Relaxed surfaces of Ti4MoNi3 (P4/mmm)

Miller indices refer to the conventional cell with roughly a = 6.0 Å, c = 3.1 Å. A slab's termination, or an adsorbate's site, needn't be the most stable one. Unless it was free, the lattice is the bulk crystal's, which may come from another functional.

A (110) slab (3 Mo, 9 Ni and 12 Ti atoms), relaxed in r2SCAN with the first 8 atoms held:
24
Lattice="3.1183 0 0 0 8.4509 0 0 0 25.2849" pbc="T T F"
Mo 1.559 0 11.575
Ti 0 2.134 11.575
Ni 1.559 4.225 11.575
Ti 0 6.317 11.575
Ti 0 0 13.709
Ni 1.559 2.113 13.688
Ti 0 4.225 13.667
Ni 1.559 6.338 13.688
Mo 1.559 4.225 7.335
Ti 0 2.103 7.357
Ti 0 6.348 7.357
Ni 1.559 0 7.62
Ni 1.559 2.121 9.414
Ni 1.559 6.33 9.414
Ti 0 0 9.457
Ti 0 4.225 9.483
Ti 0 2.065 15.797
Mo 1.559 4.225 15.815
Ti 0 6.386 15.797
Ni 1.559 0 15.938
Ni 1.559 2.011 17.688
Ni 1.559 6.44 17.688
Ti 0 4.225 17.899
Ti 0 0 17.997

A (201) slab (5 Mo, 15 Ni and 20 Ti atoms), relaxed in r2SCAN:
40
Lattice="5.9757 0 0 0 8.6374 0 0 0 23.3512" pbc="T T F"
Ti 1.488 1.288 7.334
Ti 4.487 1.288 7.334
Mo 0 3.385 7.419
Ti 1.477 5.598 7.371
Ti 4.499 5.598 7.371
Ni 2.988 3.418 7.598
Ni 0 7.835 7.638
Ni 2.988 7.774 7.602
Ni 2.988 1.303 9.369
Ni 2.988 5.605 9.42
Ni 0 1.249 9.454
Ti 1.498 3.442 9.521
Ti 4.478 3.442 9.521
Mo 0 5.612 9.524
Ti 1.514 7.812 9.523
Ti 4.461 7.812 9.523
Ti 1.514 1.417 11.658
Ti 4.462 1.417 11.658
Ni 0 3.562 11.676
Ni 2.988 3.562 11.676
Ti 1.514 5.706 11.693
Ti 4.462 5.706 11.693
Mo 0 7.88 11.676
Ni 2.988 7.88 11.676
Mo 0 1.511 13.828
Ti 1.498 3.682 13.83
Ti 4.478 3.682 13.83
Ti 1.514 7.949 13.828
Ti 4.461 7.949 13.828
Ni 2.988 1.518 13.931
Ni 0 5.875 13.897
Ni 2.988 5.82 13.982
Ni 0 7.926 15.713
Ni 2.988 7.987 15.749
Ni 2.988 3.706 15.753
Mo 0 3.738 15.932
Ti 1.477 1.526 15.98
Ti 4.499 1.526 15.98
Ti 1.488 5.836 16.017
Ti 4.487 5.836 16.017

A (100) slab (3 Mo, 9 Ni and 12 Ti atoms), relaxed in r2SCAN with the first 12 atoms held:
24
Lattice="3.1183 0 0 0 5.9757 0 0 0 31.1482" pbc="T T F"
Ti 0 1.509 11.847
Ti 0 4.467 11.847
Ni 1.559 0 13.326
Ni 1.559 2.988 13.326
Ti 0 1.509 14.805
Ti 0 4.467 14.805
Mo 1.559 0 16.314
Ni 1.559 2.988 16.314
Ti 0 1.509 17.823
Ti 0 4.467 17.823
Ni 1.559 0 19.301
Ni 1.559 2.988 19.301
Ni 1.559 0 7.536
Ni 1.559 2.988 7.545
Ti 0 1.507 8.788
Ti 0 4.469 8.788
Ni 1.559 2.988 10.347
Mo 1.559 0 10.371
Ti 0 1.512 20.77
Ti 0 4.464 20.77
Mo 1.559 0 22.348
Ni 1.559 2.988 22.343
Ti 0 1.524 23.716
Ti 0 4.451 23.716

A (301) slab (14 Mo, 42 Ni and 56 Ti atoms), relaxed in r2SCAN:
112
Lattice="5.9757 0 0 0 22.2011 0 0 0 26.4505" pbc="T T F"
Ni 0 21.833 7.61
Ni 2.988 21.798 7.603
Ti 1.505 8.514 7.85
Ti 4.47 8.514 7.85
Ti 1.491 19.761 7.873
Ti 4.485 19.761 7.873
Mo 0 6.514 8.282
Mo 0 17.664 8.321
Ni 2.988 6.506 8.421
Ti 1.482 4.417 8.55
Ti 4.494 4.417 8.55
Ni 2.988 17.726 8.506
Ti 1.493 15.62 8.577
Ti 4.482 15.62 8.577
Ni 0 2.432 9.231
Ni 2.988 2.405 9.218
Ni 2.988 13.619 9.227
Ni 0 13.67 9.243
Ti 1.489 11.499 9.28
Ti 4.487 11.499 9.28
Ti 1.506 0.282 9.405
Ti 4.47 0.282 9.405
Mo 0 9.228 9.726
Ni 2.988 9.465 9.663
Mo 0 20.264 9.927
Ni 2.988 20.266 9.859
Ti 1.503 7.014 10.317
Ti 4.473 7.014 10.317
Ti 1.493 18.133 10.401
Ti 4.483 18.133 10.401
Ni 2.988 4.825 10.524
Ni 0 4.775 10.6
Ni 2.988 15.999 10.603
Ni 0 15.953 10.661
Ti 1.509 2.819 11.144
Ti 4.466 2.819 11.144
Ti 1.514 13.972 11.134
Ti 4.462 13.972 11.134
Ni 2.988 11.759 11.366
Mo 0 11.81 11.453
Mo 0 0.688 11.594
Ni 2.988 0.689 11.558
Ti 1.526 9.688 11.845
Ti 4.45 9.688 11.845
Ti 1.51 20.792 11.993
Ti 4.466 20.792 11.993
Ni 0 7.717 12.407
Ni 2.988 7.62 12.49
Ni 0 18.791 12.55
Ni 2.988 18.753 12.585
Ti 1.502 5.494 12.739
Ti 4.474 5.494 12.739
Ti 1.507 16.609 12.835
Ti 4.469 16.609 12.835
Mo 0 3.353 13.225
Ni 2.988 3.353 13.225
Mo 0 14.453 13.225
Ni 2.988 14.453 13.225
Ti 1.507 12.298 13.616
Ti 4.469 12.298 13.616
Ti 1.502 1.212 13.712
Ti 4.474 1.212 13.712
Ni 0 10.116 13.901
Ni 2.988 10.154 13.865
Ni 0 21.19 14.044
Ni 2.988 21.287 13.96
Ti 1.51 8.114 14.458
Ti 4.466 8.114 14.458
Ti 1.526 19.219 14.606
Ti 4.45 19.219 14.606
Mo 0 6.018 14.857
Ni 2.988 6.017 14.892
Mo 0 17.097 14.998
Ni 2.988 17.148 15.085
Ti 1.509 3.886 15.306
Ti 4.466 3.886 15.306
Ti 1.514 14.935 15.316
Ti 4.462 14.935 15.316
Ni 2.988 12.907 15.847
Ni 0 12.954 15.79
Ni 0 1.931 15.85
Ni 2.988 1.881 15.927
Ti 1.493 10.774 16.049
Ti 4.483 10.774 16.049
Ti 1.503 21.892 16.134
Ti 4.473 21.892 16.134
Mo 0 8.643 16.523
Ni 2.988 8.641 16.592
Mo 0 19.679 16.725
Ni 2.988 19.442 16.788
Ti 1.506 6.424 17.045
Ti 4.47 6.424 17.045
Ni 0 4.274 17.219
Ni 2.988 4.3 17.233
Ni 0 15.237 17.207
Ni 2.988 15.288 17.223
Ti 1.489 17.408 17.17
Ti 4.487 17.408 17.17
Ti 1.482 2.288 17.901
Ti 4.494 2.288 17.901
Ni 2.988 11.181 17.945
Ti 1.493 13.286 17.874
Ti 4.482 13.286 17.874
Ni 2.988 0.199 18.03
Mo 0 11.243 18.13
Mo 0 0.192 18.168
Ti 1.491 9.146 18.578
Ti 4.485 9.146 18.578
Ti 1.505 20.392 18.6
Ti 4.47 20.392 18.6
Ni 0 7.074 18.84
Ni 2.988 7.109 18.847
